Relaxed structures from a DFT study of Ge on N's site at the coherent twin boundary on (111) in BN (F-43m)

They can include metastable forms and reference structures, such as a clean host or a free molecule. Learned potentials proposed many of the starting structures, and made any amorphous part.

A guest at one site (B192GeN191, charge -1), relaxed in r2SCAN:
384
Lattice="7.6573 -4.4209 0 0 8.8419 0 0 0 33.382" pbc="T T T"
N 3.828 -2.21 1.544
N 6.381 -2.21 1.544
N 0 0 1.544
N 2.552 0 1.544
N 5.105 0 1.544
N 1.276 2.211 1.544
N 3.828 2.211 1.544
N 6.381 2.211 1.544
N 0 4.421 1.544
N 2.552 4.421 1.544
N 5.105 4.421 1.544
N 1.276 6.632 1.544
B 5.105 -2.947 2.065
B 1.276 -0.737 2.066
B 3.828 -0.737 2.066
B 6.381 -0.737 2.066
B 0 1.474 2.066
B 2.552 1.474 2.066
B 5.105 1.474 2.066
B 1.276 3.684 2.066
B 3.828 3.684 2.066
B 6.381 3.684 2.066
B 0 5.895 2.065
B 2.552 5.895 2.066
N 5.105 -2.947 3.622
N 1.276 -0.737 3.622
N 3.828 -0.737 3.622
N 6.381 -0.737 3.622
N 0 1.474 3.622
N 2.552 1.474 3.622
N 5.105 1.474 3.622
N 1.276 3.684 3.622
N 3.828 3.684 3.622
N 6.381 3.684 3.622
N 0 5.895 3.622
N 2.552 5.895 3.622
B 6.381 -3.684 4.145
B 2.552 -1.474 4.145
B 5.105 -1.474 4.145
B 1.276 0.737 4.145
B 3.828 0.737 4.145
B 6.381 0.737 4.145
B 0 2.947 4.145
B 2.552 2.947 4.145
B 5.105 2.947 4.145
B 1.276 5.158 4.145
B 3.828 5.158 4.145
B 0 7.368 4.145
N 6.381 -3.684 5.699
N 2.552 -1.474 5.699
N 5.105 -1.474 5.699
N 1.276 0.737 5.7
N 3.829 0.737 5.7
N 6.381 0.737 5.699
N 0 2.947 5.699
N 2.552 2.947 5.7
N 5.105 2.947 5.699
N 1.276 5.158 5.699
N 3.828 5.158 5.699
N 0 7.368 5.699
B 3.829 -2.21 6.224
B 6.381 -2.211 6.224
B -0.001 0 6.224
B 2.552 0 6.224
B 5.105 0 6.224
B 1.276 2.211 6.224
B 3.828 2.211 6.224
B 6.381 2.21 6.224
B 0 4.421 6.224
B 2.552 4.421 6.224
B 5.104 4.421 6.224
B 1.276 6.631 6.224
N 3.829 -2.21 7.775
N 6.381 -2.211 7.775
N 2.552 0 7.776
N 5.106 0 7.775
N 1.276 2.211 7.776
N 3.829 2.211 7.776
N 6.381 2.21 7.775
N 0 4.421 7.775
N 2.552 4.422 7.775
N 5.104 4.421 7.775
N 7.656 4.42 7.775
N 1.275 6.632 7.775
B 5.105 -2.947 8.308
B 7.656 -2.948 8.306
B 3.829 -0.737 8.306
B 6.383 -0.738 8.306
B 2.552 1.474 8.308
B 5.105 1.473 8.306
B 1.276 3.685 8.306
B 3.828 3.685 8.306
B 6.378 3.683 8.306
B 0 5.895 8.308
B 2.552 5.897 8.306
B 1.275 8.105 8.306
N 5.105 -2.947 9.873
N 7.655 -2.949 9.868
N 3.831 -0.738 9.868
N 6.386 -0.74 9.867
N 2.552 1.474 9.87
N 5.107 1.472 9.868
N 1.276 3.687 9.868
N 3.828 3.687 9.868
N 6.376 3.681 9.867
N 0 5.895 9.873
N 2.552 5.901 9.867
N 1.273 8.104 9.868
B 3.829 -2.208 10.403
B 6.383 -2.212 10.403
B 2.552 -0.002 10.399
B 5.113 -0.005 10.394
B 1.274 2.212 10.399
B 3.831 2.212 10.399
B 6.379 2.209 10.403
B 0.002 4.42 10.403
B 2.552 4.431 10.394
B 5.102 4.42 10.403
B 7.649 4.416 10.394
B 1.275 6.634 10.403
N 2.552 -0.006 11.942
N 5.121 -0.009 11.933
N 1.271 2.214 11.942
N 3.834 2.214 11.942
N 2.552 4.44 11.933
N 7.641 4.412 11.933
N 3.83 -2.207 11.956
N 6.383 -2.214 11.956
N 6.379 2.207 11.956
N 0.003 4.421 11.956
N 5.101 4.421 11.956
N 1.274 6.635 11.956
B 2.552 -1.47 12.486
B 5.11 -1.475 12.483
B 1.251 0.723 12.455
B 3.853 0.723 12.455
B 6.385 0.733 12.483
B 0.003 2.946 12.486
B 5.102 2.946 12.486
B 7.651 2.945 12.483
B 2.552 2.976 12.455
B 1.277 5.164 12.483
B 3.827 5.164 12.483
B 6.376 5.154 12.483
N 2.552 -1.473 14.047
N 5.11 -1.478 14.042
N 1.237 0.715 13.97
N 3.867 0.715 13.97
N 6.388 0.734 14.042
N 0 2.947 14.047
N 5.104 2.947 14.047
N 7.651 2.943 14.042
N 2.552 2.992 13.97
N 1.275 5.165 14.042
N 3.829 5.165 14.042
N 6.374 5.155 14.042
B 2.552 1.474 14.331
B 5.105 -2.947 14.573
B 7.65 -2.948 14.572
B 3.833 -0.742 14.572
B 6.381 -0.737 14.577
B 5.111 1.473 14.572
B 1.274 3.69 14.572
B 3.831 3.69 14.572
B 6.381 3.684 14.577
B 0 5.895 14.573
B 2.552 5.895 14.577
B 1.272 8.1 14.572
N 5.105 -2.947 16.144
N 7.574 -2.939 16.149
N 3.863 -0.812 16.148
N 6.374 -0.733 16.143
Ge 2.552 1.474 16.145
N 5.187 1.482 16.149
N 6.387 3.688 16.143
N 1.228 3.752 16.149
N 3.877 3.752 16.148
N 0 5.895 16.144
N 2.552 5.887 16.143
N 1.242 8.03 16.148
B 6.347 -2.209 16.662
B 5.107 -0.001 16.666
B 7.639 0.028 16.662
B 6.414 2.212 16.662
B 2.552 4.424 16.666
B 5.123 4.449 16.662
B 7.655 4.42 16.666
B 1.261 6.602 16.662
B 3.844 6.602 16.662
B 2.552 -0.229 16.752
B 1.078 2.325 16.752
B 4.027 2.325 16.752
N 0.002 0.001 18.243
N 5.103 0.001 18.243
N 2.552 4.419 18.243
N 6.369 -2.205 18.251
N 2.552 -0.057 18.312
N 7.646 0.008 18.251
N 1.226 2.239 18.312
N 3.878 2.239 18.312
N 6.393 2.216 18.251
N 5.116 4.429 18.251
N 1.275 6.618 18.251
N 3.83 6.618 18.251
B 6.382 -3.678 18.761
B 5.099 -1.475 18.761
B 7.637 -1.462 18.797
B 1.273 0.735 18.768
B 3.831 0.735 18.768
B 6.379 0.743 18.761
B 2.552 2.951 18.768
B 5.124 2.959 18.797
B 1.272 5.154 18.761
B 3.833 5.154 18.761
B 2.552 7.346 18.797
B 0.006 7.367 18.761
N 6.384 -3.681 20.341
N 5.1 -1.472 20.341
N 1.274 0.736 20.347
N 3.831 0.736 20.347
N 6.378 0.74 20.341
N 2.552 2.95 20.347
N 1.275 5.154 20.341
N 3.83 5.154 20.341
N 0.004 7.37 20.341
N 7.641 -1.464 20.362
N 5.121 2.957 20.362
N 2.552 7.349 20.362
B 5.105 -2.947 20.85
B 7.655 -2.944 20.858
B 3.827 -0.74 20.858
B 6.373 -0.732 20.861
B 2.552 1.474 20.852
B 5.107 1.477 20.858
B 1.273 3.685 20.858
B 3.832 3.685 20.858
B 6.388 3.689 20.861
B 0 5.895 20.85
B 2.552 5.886 20.861
B 1.277 8.102 20.858
N 5.105 -2.947 22.426
N 7.656 -2.947 22.43
N 1.276 -0.738 22.43
N 3.828 -0.738 22.43
N 6.376 -0.734 22.432
N 2.552 1.474 22.428
N 5.105 1.474 22.43
N 1.275 3.685 22.43
N 3.829 3.685 22.43
N 6.386 3.687 22.432
N 0 5.895 22.426
N 2.552 5.889 22.432
B 6.38 -2.209 22.94
B 0.001 0.001 22.943
B 2.552 0 22.94
B 5.103 0.001 22.943
B 7.656 0.001 22.94
B 1.276 2.211 22.94
B 3.829 2.211 22.94
B 6.382 2.211 22.94
B 2.552 4.419 22.943
B 5.106 4.422 22.94
B 1.276 6.63 22.94
B 3.828 6.63 22.94
N 3.829 -2.211 24.51
N 6.38 -2.21 24.51
N 0.001 0.001 24.511
N 2.552 0 24.51
N 5.104 0.001 24.511
N 1.276 2.211 24.51
N 3.828 2.211 24.51
N 6.381 2.211 24.51
N -0.001 4.422 24.51
N 2.552 4.42 24.511
N 5.105 4.422 24.51
N 1.276 6.631 24.51
B 6.381 -3.684 25.027
B 2.552 -1.474 25.027
B 5.104 -1.473 25.027
B 1.276 0.737 25.028
B 3.828 0.737 25.028
B 6.381 0.737 25.027
B 0 2.948 25.027
B 2.552 2.947 25.028
B 5.105 2.948 25.027
B 1.276 5.158 25.027
B 3.829 5.158 25.027
B 0 7.368 25.027
N 6.381 -3.684 26.608
N 2.552 -1.474 26.608
N 5.105 -1.474 26.608
N 1.276 0.737 26.608
N 3.828 0.737 26.608
N 6.381 0.737 26.608
N 0 2.947 26.608
N 2.552 2.947 26.608
N 5.105 2.947 26.608
N 1.276 5.158 26.608
N 3.829 5.158 26.608
N 0 7.368 26.608
B 3.828 -2.21 27.125
B 6.381 -2.21 27.125
B 0 0 27.125
B 2.552 0 27.125
B 5.105 0 27.125
B 1.276 2.211 27.125
B 3.828 2.211 27.125
B 6.381 2.211 27.125
B 0 4.421 27.125
B 2.552 4.421 27.125
B 5.105 4.421 27.125
B 1.276 6.632 27.125
N 3.828 -2.21 28.689
N 6.381 -2.21 28.689
N 0 0 28.689
N 2.552 0 28.69
N 5.105 0 28.689
N 1.276 2.211 28.69
N 3.828 2.211 28.69
N 6.381 2.211 28.689
N 0 4.421 28.689
N 2.552 4.421 28.689
N 5.105 4.421 28.689
N 1.276 6.632 28.689
B 5.105 -2.947 29.206
B 1.276 -0.737 29.206
B 3.828 -0.737 29.206
B 6.381 -0.737 29.206
B 0 1.474 29.206
B 2.552 1.474 29.206
B 5.105 1.474 29.206
B 1.276 3.684 29.206
B 3.828 3.684 29.206
B 6.381 3.684 29.206
B 0 5.895 29.206
B 2.552 5.895 29.206
N 5.105 -2.947 30.769
N 1.276 -0.737 30.769
N 3.828 -0.737 30.769
N 6.381 -0.737 30.769
N 0 1.474 30.769
N 2.552 1.474 30.769
N 5.105 1.474 30.769
N 1.276 3.684 30.769
N 3.828 3.684 30.769
N 6.381 3.684 30.769
N 0 5.895 30.769
N 2.552 5.895 30.769
B 6.381 -3.684 31.287
B 2.552 -1.474 31.287
B 5.105 -1.474 31.287
B 1.276 0.737 31.287
B 3.828 0.737 31.287
B 6.381 0.737 31.287
B 0 2.947 31.287
B 2.552 2.947 31.287
B 5.105 2.947 31.287
B 1.276 5.158 31.287
B 3.828 5.158 31.287
B 0 7.368 31.287
N 6.381 -3.684 32.848
N 2.552 -1.474 32.848
N 5.105 -1.474 32.848
N 1.276 0.737 32.848
N 3.828 0.737 32.848
N 6.381 0.737 32.848
N 0 2.947 32.848
N 2.552 2.947 32.848
N 5.105 2.947 32.848
N 1.276 5.158 32.848
N 3.828 5.158 32.848
N 0 7.368 32.848
B 3.828 -2.21 33.368
B 6.381 -2.21 33.368
B 0 0 33.368
B 2.552 0 33.368
B 5.105 0 33.368
B 1.276 2.211 33.368
B 3.828 2.211 33.368
B 6.381 2.211 33.368
B 0 4.421 33.368
B 2.552 4.421 33.368
B 5.105 4.421 33.368
B 1.276 6.632 33.368

A guest at one site (B192GeN191, charge -1), relaxed in r2SCAN:
384
Lattice="7.6573 -4.4209 0 0 8.8419 0 0 0 33.382" pbc="T T T"
N 3.835 -2.214 1.537
N 6.347 -2.135 1.543
Ge 0 0 1.539
N 2.635 -0.008 1.543
N 5.105 0 1.538
N 6.333 2.143 1.543
N 3.822 2.207 1.537
N 1.311 2.286 1.543
N 0 4.429 1.537
N 2.553 4.421 1.538
N 5.022 4.413 1.543
N 1.325 6.564 1.543
B 5.103 -2.946 2.06
B 1.475 -0.851 2.146
B 3.862 -0.738 2.056
B 6.366 -0.707 2.056
B 5.087 1.446 2.056
B 2.555 1.475 2.06
B 0 1.703 2.146
B 6.183 3.57 2.146
B 1.292 3.714 2.056
B 3.796 3.683 2.056
B 0 5.892 2.06
B 2.571 5.867 2.056
N 5.107 -2.948 3.638
N 3.841 -0.742 3.645
N 6.38 -0.723 3.645
N 2.551 1.473 3.638
N 5.094 1.466 3.645
N 1.278 3.698 3.645
N 3.817 3.679 3.645
N 0 5.897 3.638
N 2.564 5.887 3.645
N 1.326 -0.765 3.706
N 0 1.531 3.706
N 6.332 3.656 3.706
B 6.378 -3.682 4.162
B 2.572 -1.485 4.191
B 5.111 -1.472 4.155
B 1.279 0.739 4.162
B 3.827 0.731 4.155
B 6.377 0.741 4.155
B 2.547 2.949 4.155
B 5.086 2.936 4.191
B 0 2.97 4.191
B 1.281 5.162 4.155
B 3.83 5.152 4.155
B 0 7.365 4.162
N 6.379 -3.683 5.741
N 5.109 -1.475 5.735
N 1.279 0.738 5.741
N 3.826 0.734 5.735
N 6.38 0.741 5.735
N 2.548 2.946 5.735
N 1.278 5.162 5.735
N 3.832 5.155 5.735
N 0 7.366 5.741
N 2.569 -1.483 5.756
N 5.089 2.938 5.756
N 0 2.966 5.756
B 0 0 6.246
B 5.105 0 6.244
B 2.553 4.421 6.244
B 3.836 -2.215 6.255
B 6.383 -2.207 6.251
B 2.555 -0.003 6.251
B 1.275 2.214 6.251
B 3.821 2.206 6.255
B 6.378 2.21 6.251
B 0 4.43 6.255
B 5.103 4.418 6.251
B 1.28 6.631 6.251
N 3.834 -2.213 7.825
N 6.382 -2.209 7.823
N 0 0 7.821
N 2.553 0 7.823
N 5.105 0 7.819
N 1.276 2.212 7.823
N 3.824 2.208 7.825
N 6.38 2.21 7.823
N 0 4.427 7.825
N 2.553 4.421 7.819
N 5.104 4.421 7.823
N 1.277 6.631 7.823
B 5.107 -2.948 8.341
B 1.277 -0.737 8.337
B 3.83 -0.737 8.338
B 6.382 -0.735 8.338
B 0 1.474 8.337
B 2.551 1.473 8.34
B 5.104 1.473 8.338
B 1.276 3.686 8.338
B 3.828 3.683 8.338
B 6.381 3.684 8.337
B 0 5.897 8.341
B 2.554 5.894 8.338
N 5.106 -2.948 9.922
N 1.277 -0.737 9.921
N 3.829 -0.737 9.921
N 6.381 -0.736 9.921
N 0 1.474 9.921
N 2.552 1.473 9.922
N 5.105 1.474 9.921
N 1.277 3.685 9.921
N 3.828 3.684 9.921
N 6.381 3.684 9.921
N 0 5.896 9.922
N 2.553 5.894 9.921
B 3.829 -2.21 10.436
B 6.382 -2.21 10.437
B 0 0 10.436
B 2.553 0 10.437
B 5.105 0 10.436
B 1.276 2.211 10.437
B 3.828 2.21 10.436
B 6.381 2.211 10.437
B 0 4.422 10.436
B 2.553 4.421 10.436
B 5.105 4.421 10.437
B 1.277 6.632 10.437
N 3.829 -2.21 12.003
N 6.382 -2.21 12.003
N 0 0 12.003
N 2.553 0 12.003
N 5.105 0 12.003
N 1.276 2.211 12.003
N 3.829 2.211 12.003
N 6.381 2.211 12.003
N 0 4.421 12.003
N 2.553 4.421 12.003
N 5.105 4.421 12.003
N 1.277 6.632 12.003
B 6.381 -3.684 12.518
B 2.553 -1.473 12.518
B 5.105 -1.473 12.518
B 1.276 0.737 12.518
B 3.829 0.737 12.518
B 6.381 0.737 12.518
B 0 2.948 12.518
B 2.553 2.948 12.518
B 5.105 2.947 12.518
B 1.277 5.158 12.518
B 3.829 5.158 12.518
B 0 7.369 12.518
N 6.381 -3.684 14.083
N 2.553 -1.473 14.083
N 5.105 -1.473 14.083
N 1.276 0.737 14.083
N 3.829 0.737 14.083
N 6.381 0.737 14.083
N 0 2.948 14.083
N 2.553 2.948 14.083
N 5.105 2.947 14.083
N 1.276 5.158 14.083
N 3.829 5.158 14.083
N 0 7.368 14.083
B 5.105 -2.947 14.599
B 1.276 -0.737 14.599
B 3.829 -0.737 14.599
B 6.381 -0.737 14.599
B 0 1.474 14.599
B 2.553 1.474 14.599
B 5.105 1.474 14.599
B 1.276 3.684 14.599
B 3.829 3.684 14.599
B 6.381 3.684 14.599
B 0 5.895 14.599
B 2.553 5.895 14.599
N 5.105 -2.947 16.163
N 1.276 -0.737 16.163
N 3.829 -0.737 16.163
N 6.381 -0.737 16.163
N 0 1.474 16.163
N 2.553 1.474 16.163
N 5.105 1.474 16.163
N 1.276 3.684 16.163
N 3.829 3.684 16.163
N 6.381 3.684 16.163
N 0 5.895 16.163
N 2.553 5.895 16.163
B 3.829 -2.21 16.681
B 6.381 -2.21 16.681
B 0 0 16.681
B 2.553 0 16.681
B 5.105 0 16.681
B 1.276 2.211 16.681
B 3.829 2.211 16.681
B 6.381 2.211 16.681
B 0 4.421 16.681
B 2.553 4.421 16.681
B 5.105 4.421 16.681
B 1.276 6.632 16.681
N 3.829 -2.21 18.241
N 6.381 -2.21 18.241
N 0 0 18.241
N 2.553 0 18.241
N 5.105 0 18.241
N 1.276 2.211 18.241
N 3.829 2.211 18.241
N 6.381 2.211 18.241
N 0 4.421 18.241
N 2.553 4.421 18.241
N 5.105 4.421 18.241
N 1.276 6.632 18.241
B 6.381 -3.684 18.761
B 2.553 -1.473 18.761
B 5.105 -1.473 18.761
B 1.276 0.737 18.761
B 3.829 0.737 18.761
B 6.381 0.737 18.761
B 0 2.947 18.761
B 2.553 2.947 18.761
B 5.105 2.948 18.761
B 1.276 5.158 18.761
B 3.829 5.158 18.761
B 0 7.368 18.761
N 6.381 -3.684 20.32
N 2.553 -1.473 20.32
N 5.105 -1.473 20.32
N 1.276 0.737 20.32
N 3.829 0.737 20.32
N 6.381 0.737 20.32
N 0 2.947 20.32
N 2.553 2.947 20.32
N 5.105 2.947 20.32
N 1.276 5.158 20.32
N 3.829 5.158 20.32
N 0 7.368 20.32
B 5.105 -2.947 20.841
B 1.276 -0.737 20.841
B 3.829 -0.737 20.841
B 6.381 -0.737 20.841
B 0 1.474 20.841
B 2.553 1.474 20.841
B 5.105 1.474 20.841
B 1.276 3.684 20.841
B 3.829 3.684 20.841
B 6.381 3.684 20.841
B 0 5.895 20.841
B 2.553 5.895 20.841
N 5.105 -2.947 22.398
N 1.276 -0.737 22.398
N 3.829 -0.737 22.398
N 6.381 -0.737 22.398
N 0 1.474 22.398
N 2.553 1.474 22.398
N 5.105 1.474 22.398
N 1.277 3.684 22.398
N 3.829 3.684 22.398
N 6.381 3.684 22.398
N 0 5.895 22.398
N 2.553 5.895 22.398
B 3.829 -2.21 22.921
B 6.381 -2.21 22.921
B 0 0 22.921
B 2.553 0 22.921
B 5.105 0 22.921
B 1.277 2.211 22.921
B 3.829 2.211 22.921
B 6.381 2.211 22.921
B 0 4.421 22.921
B 2.553 4.421 22.921
B 5.105 4.421 22.921
B 1.276 6.631 22.921
N 3.829 -2.21 24.474
N 6.381 -2.21 24.474
N 0 0 24.475
N 2.553 0 24.474
N 5.105 0 24.474
N 1.277 2.211 24.474
N 3.829 2.211 24.474
N 6.382 2.21 24.474
N 0 4.421 24.474
N 2.553 4.421 24.474
N 5.105 4.421 24.474
N 1.276 6.631 24.474
B 6.381 -3.684 25.004
B 2.552 -1.473 25.003
B 5.105 -1.473 25.004
B 1.277 0.737 25.004
B 3.829 0.737 25.004
B 6.381 0.737 25.004
B 0 2.947 25.003
B 2.553 2.948 25.004
B 5.106 2.948 25.003
B 1.277 5.157 25.004
B 3.829 5.158 25.004
B 0 7.368 25.004
N 6.381 -3.684 26.569
N 2.552 -1.473 26.567
N 5.104 -1.473 26.569
N 1.277 0.737 26.569
N 3.83 0.738 26.569
N 6.381 0.736 26.569
N 0 2.946 26.567
N 2.554 2.948 26.569
N 5.106 2.948 26.567
N 1.276 5.157 26.569
N 3.828 5.159 26.569
N 0 7.368 26.569
B 3.826 -2.209 27.097
B 6.381 -2.21 27.098
B 0 0 27.099
B 2.553 0.001 27.098
B 5.105 0 27.099
B 1.277 2.211 27.098
B 3.832 2.212 27.097
B 6.381 2.21 27.098
B 0 4.418 27.097
B 2.553 4.421 27.099
B 5.104 4.422 27.098
B 1.276 6.631 27.098
N 3.824 -2.207 28.645
N 6.379 -2.209 28.646
N 0 0 28.648
N 2.555 0.002 28.646
N 1.279 2.212 28.646
N 3.834 2.214 28.645
N 6.382 2.208 28.646
N 0 4.415 28.645
N 5.103 4.423 28.646
N 1.276 6.629 28.646
N 5.105 0 28.651
N 2.553 4.421 28.651
B 5.097 -2.942 29.169
B 1.279 -0.738 29.175
B 3.827 -0.735 29.178
B 6.381 -0.739 29.178
B 0 1.476 29.175
B 2.561 1.479 29.169
B 5.108 1.474 29.178
B 1.277 3.682 29.178
B 3.831 3.686 29.178
B 6.379 3.683 29.175
B 0 5.885 29.169
B 2.55 5.895 29.178
N 5.089 -2.938 30.709
N 1.282 -0.74 30.718
N 3.827 -0.733 30.733
N 6.379 -0.74 30.733
N 0 1.48 30.718
N 2.569 1.483 30.709
N 5.109 1.474 30.733
N 1.278 3.681 30.733
N 3.831 3.687 30.733
N 6.376 3.681 30.718
N 0 5.876 30.709
N 2.549 5.895 30.733
B 6.357 -3.67 31.231
B 1.301 0.751 31.231
B 0 7.34 31.231
B 2.55 -1.472 31.262
B 5.1 -1.472 31.259
B 3.833 0.741 31.259
B 6.383 0.731 31.259
B 0 2.944 31.262
B 2.558 2.949 31.259
B 5.108 2.949 31.262
B 1.275 5.152 31.259
B 3.824 5.162 31.259
N 6.343 -3.662 32.746
N 1.315 0.759 32.746
N 0 7.324 32.746
N 2.552 -1.473 32.823
N 5.099 -1.469 32.818
N 3.836 0.74 32.818
N 6.381 0.73 32.818
N 0 2.947 32.823
N 5.105 2.948 32.823
N 2.559 2.952 32.818
N 1.277 5.151 32.818
N 3.822 5.161 32.818
B 0 0 33.107
B 6.377 -2.205 33.348
B 2.559 0.001 33.348
B 5.105 0 33.349
B 1.281 2.216 33.348
B 6.379 2.204 33.348
B 2.553 4.421 33.349
B 5.099 4.422 33.348
B 1.279 6.625 33.348
B 3.829 -2.21 33.353
B 3.829 2.211 33.353
B 0 4.421 33.353
